Relaxed structures from a DFT study of CHOH adsorbed on Si-terminated ZrSi2(021) (axes c < a < b)

They can include metastable forms and reference structures, such as a clean host or a free molecule. Learned potentials proposed many of the starting structures, and made any amorphous part.

A slab (CH2OSi36Zr18), relaxed in rev-vdW-DF2 with the first 30 atoms held:
58
Lattice="9.9472 0 0 -3.7619 9.2084 0 0 0 25" pbc="T T F"
Si 2.498 0.55 6
Si 4.559 3.619 6
Si 6.621 6.689 6
Si 7.399 1.712 6.352
Si -0.487 4.781 6.352
Si 1.575 7.851 6.352
Zr 9.669 0.187 7.045
Zr 1.783 3.256 7.045
Zr 3.845 6.326 7.045
Zr 4.782 1.242 7.301
Zr 6.844 4.311 7.301
Zr -1.041 7.381 7.301
Si -0.833 2.787 7.994
Si 1.229 5.856 7.994
Si 3.291 8.926 7.994
Si 2.007 0.879 8.345
Si 4.068 3.949 8.345
Si 6.13 7.018 8.345
Si 5.917 2.707 9.291
Si -1.969 5.777 9.291
Si 0.093 8.846 9.291
Si 8.756 0.8 9.642
Si 0.871 3.869 9.642
Si 2.932 6.939 9.642
Zr 3.141 2.345 10.335
Zr 5.202 5.414 10.335
Zr -2.683 8.484 10.335
Zr 6.14 0.33 10.591
Zr 8.202 3.4 10.591
Zr 0.316 6.469 10.591
Si 0.504 1.877 11.276
Si 2.572 4.946 11.297
Si 4.637 8.036 11.28
Si 5.431 3.04 11.631
Si -2.46 6.133 11.65
Si -0.421 9.179 11.646
Si 7.236 1.83 12.591
Si -0.628 4.901 12.593
Si 1.406 7.944 12.604
Si 2.222 2.889 12.957
Si 4.326 6.03 12.991
Si -3.558 9.065 13.022
Zr 4.548 1.378 13.585
Zr 6.662 4.489 13.601
Zr -1.247 7.542 13.649
Zr -0.402 2.484 13.858
Zr 3.722 8.65 13.854
Zr 1.687 5.541 13.994
Si 4.048 3.954 14.379
Si 1.809 0.996 14.546
Si 5.918 7.119 14.552
Si 7 1.991 14.93
Si -0.874 5.034 14.926
Si 1.194 8.165 14.927
C 2.887 4.406 15.705
H 3.5 6.279 16.016
O 2.701 5.717 16.186
H 2.307 3.686 16.289

A slab (CH2OSi36Zr18), relaxed in rev-vdW-DF2 with the first 30 atoms held:
58
Lattice="9.9472 0 0 -3.7619 9.2084 0 0 0 25" pbc="T T F"
Si 2.498 0.55 6
Si 4.559 3.619 6
Si 6.621 6.689 6
Si 7.399 1.712 6.352
Si -0.487 4.781 6.352
Si 1.575 7.851 6.352
Zr 9.669 0.187 7.045
Zr 1.783 3.256 7.045
Zr 3.845 6.326 7.045
Zr 4.782 1.242 7.301
Zr 6.844 4.311 7.301
Zr -1.041 7.381 7.301
Si -0.833 2.787 7.994
Si 1.229 5.856 7.994
Si 3.291 8.926 7.994
Si 2.007 0.879 8.345
Si 4.068 3.949 8.345
Si 6.13 7.018 8.345
Si 5.917 2.707 9.291
Si -1.969 5.777 9.291
Si 0.093 8.846 9.291
Si 8.756 0.8 9.642
Si 0.871 3.869 9.642
Si 2.932 6.939 9.642
Zr 3.141 2.345 10.335
Zr 5.202 5.414 10.335
Zr -2.683 8.484 10.335
Zr 6.14 0.33 10.591
Zr 8.202 3.4 10.591
Zr 0.316 6.469 10.591
Si 0.513 1.887 11.283
Si 2.575 4.958 11.291
Si 4.638 8.023 11.277
Si 5.393 3.038 11.636
Si -0.421 9.19 11.649
Si -2.466 6.121 11.668
Si 7.227 1.831 12.594
Si -0.625 4.883 12.631
Si 1.4 7.964 12.6
Si 2.252 2.945 12.977
Si 4.311 6.023 13.003
Si -3.574 9.078 13.007
Zr 4.55 1.391 13.607
Zr 6.574 4.445 13.582
Zr -1.27 7.57 13.641
Zr -0.406 2.501 13.925
Zr 3.716 8.642 13.876
Zr 1.707 5.555 13.953
Si 1.829 1.008 14.503
Si 3.957 4.041 14.451
Si 5.929 7.172 14.54
Si 6.992 1.98 14.928
Si 1.19 8.111 14.941
Si -1.191 5.137 14.996
C -0.018 3.945 15.804
O 1.297 4.566 15.997
H 1.977 3.871 16.153
H -0.367 3.493 16.747

A slab (CH2OSi36Zr18), relaxed in rev-vdW-DF2 with the first 30 atoms held:
58
Lattice="9.9472 0 0 -3.7619 9.2084 0 0 0 25" pbc="T T F"
Si 2.498 0.55 6
Si 4.559 3.619 6
Si 6.621 6.689 6
Si 7.399 1.712 6.352
Si -0.487 4.781 6.352
Si 1.575 7.851 6.352
Zr 9.669 0.187 7.045
Zr 1.783 3.256 7.045
Zr 3.845 6.326 7.045
Zr 4.782 1.242 7.301
Zr 6.844 4.311 7.301
Zr -1.041 7.381 7.301
Si -0.833 2.787 7.994
Si 1.229 5.856 7.994
Si 3.291 8.926 7.994
Si 2.007 0.879 8.345
Si 4.068 3.949 8.345
Si 6.13 7.018 8.345
Si 5.917 2.707 9.291
Si -1.969 5.777 9.291
Si 0.093 8.846 9.291
Si 8.756 0.8 9.642
Si 0.871 3.869 9.642
Si 2.932 6.939 9.642
Zr 3.141 2.345 10.335
Zr 5.202 5.414 10.335
Zr -2.683 8.484 10.335
Zr 6.14 0.33 10.591
Zr 8.202 3.4 10.591
Zr 0.316 6.469 10.591
Si 0.511 1.881 11.292
Si 2.575 4.951 11.281
Si 4.638 8.021 11.298
Si -2.467 6.123 11.643
Si -0.407 9.178 11.647
Si 5.395 3.053 11.671
Si 7.215 1.83 12.612
Si -0.647 4.862 12.597
Si 1.453 7.971 12.607
Si 2.242 2.933 13.026
Si 4.307 6.035 13.02
Si -3.546 9.065 12.961
Zr 4.52 1.375 13.638
Zr 6.617 4.513 13.613
Zr -1.246 7.517 13.604
Zr -0.433 2.402 13.905
Zr 1.65 5.57 13.893
Zr 3.803 8.712 13.977
Si 1.838 0.967 14.498
Si 3.854 4.103 14.542
Si 6.021 7.118 14.451
Si -0.881 4.989 14.931
Si 1.2 8.119 14.938
Si 6.736 2.211 15.025
C 8.188 1.25 15.681
O 4.182 9.126 16.23
H 8.968 1.757 16.286
H 3.35 9.137 16.749

A slab (CH2OSi36Zr18), relaxed in rev-vdW-DF2 with the first 30 atoms held:
58
Lattice="9.9472 0 0 -3.7619 9.2084 0 0 0 25" pbc="T T F"
Si 2.498 0.55 6
Si 4.559 3.619 6
Si 6.621 6.689 6
Si 7.399 1.712 6.352
Si -0.487 4.781 6.352
Si 1.575 7.851 6.352
Zr 9.669 0.187 7.045
Zr 1.783 3.256 7.045
Zr 3.845 6.326 7.045
Zr 4.782 1.242 7.301
Zr 6.844 4.311 7.301
Zr -1.041 7.381 7.301
Si -0.833 2.787 7.994
Si 1.229 5.856 7.994
Si 3.291 8.926 7.994
Si 2.007 0.879 8.345
Si 4.068 3.949 8.345
Si 6.13 7.018 8.345
Si 5.917 2.707 9.291
Si -1.969 5.777 9.291
Si 0.093 8.846 9.291
Si 8.756 0.8 9.642
Si 0.871 3.869 9.642
Si 2.932 6.939 9.642
Zr 3.141 2.345 10.335
Zr 5.202 5.414 10.335
Zr -2.683 8.484 10.335
Zr 6.14 0.33 10.591
Zr 8.202 3.4 10.591
Zr 0.316 6.469 10.591
Si 0.497 1.85 11.311
Si 2.54 4.942 11.296
Si 4.655 8.014 11.314
Si 5.439 3.027 11.631
Si -0.404 9.184 11.647
Si -2.483 6.138 11.684
Si 7.255 1.793 12.593
Si -0.651 4.897 12.591
Si 1.442 7.931 12.588
Si 4.223 5.996 12.829
Si 2.203 2.906 13.015
Si -3.564 9.114 12.962
Zr 4.577 1.37 13.596
Zr 6.632 4.422 13.613
Zr -1.213 7.578 13.624
Zr -0.401 2.511 13.895
Zr 1.635 5.565 13.935
Zr 3.75 8.577 13.894
Si 3.998 3.971 14.373
Si 1.799 0.975 14.556
Si 7.026 1.942 14.924
Si -0.926 5.068 14.928
Si 1.197 8.173 14.919
Si 5.034 6.317 15.115
C 3.798 5.011 15.948
O 2.397 5.4 16.145
H 2.356 6.293 16.556
H 4.2 4.579 16.878

A slab (CH2OSi36Zr18), relaxed in rev-vdW-DF2 with the first 30 atoms held:
58
Lattice="9.9472 0 0 -3.7619 9.2084 0 0 0 25" pbc="T T F"
Si 2.498 0.55 6
Si 4.559 3.619 6
Si 6.621 6.689 6
Si 7.399 1.712 6.352
Si -0.487 4.781 6.352
Si 1.575 7.851 6.352
Zr 9.669 0.187 7.045
Zr 1.783 3.256 7.045
Zr 3.845 6.326 7.045
Zr 4.782 1.242 7.301
Zr 6.844 4.311 7.301
Zr -1.041 7.381 7.301
Si -0.833 2.787 7.994
Si 1.229 5.856 7.994
Si 3.291 8.926 7.994
Si 2.007 0.879 8.345
Si 4.068 3.949 8.345
Si 6.13 7.018 8.345
Si 5.917 2.707 9.291
Si -1.969 5.777 9.291
Si 0.093 8.846 9.291
Si 8.756 0.8 9.642
Si 0.871 3.869 9.642
Si 2.932 6.939 9.642
Zr 3.141 2.345 10.335
Zr 5.202 5.414 10.335
Zr -2.683 8.484 10.335
Zr 6.14 0.33 10.591
Zr 8.202 3.4 10.591
Zr 0.316 6.469 10.591
Si 0.51 1.878 11.294
Si 2.575 4.965 11.284
Si 4.627 8.015 11.273
Si -2.484 6.114 11.643
Si -0.393 9.18 11.634
Si 5.419 3.063 11.652
Si 7.255 1.829 12.592
Si -0.656 4.882 12.605
Si 1.411 7.965 12.595
Si -3.599 9.031 12.948
Si 2.265 2.962 13.018
Si 4.326 6.002 13.001
Zr 4.598 1.418 13.61
Zr 6.632 4.477 13.633
Zr -1.279 7.522 13.588
Zr 1.665 5.575 13.873
Zr 3.725 8.624 13.854
Zr -0.387 2.469 13.965
Si 1.969 0.895 14.398
Si 3.89 4.075 14.536
Si 5.928 7.127 14.533
Si 7.001 1.967 14.926
Si -0.877 5.095 14.925
Si 1.179 8.128 14.934
C 0.711 1.232 15.68
H 0.161 0.443 16.203
O 0.542 2.536 16.196
H -0.17 2.553 16.87
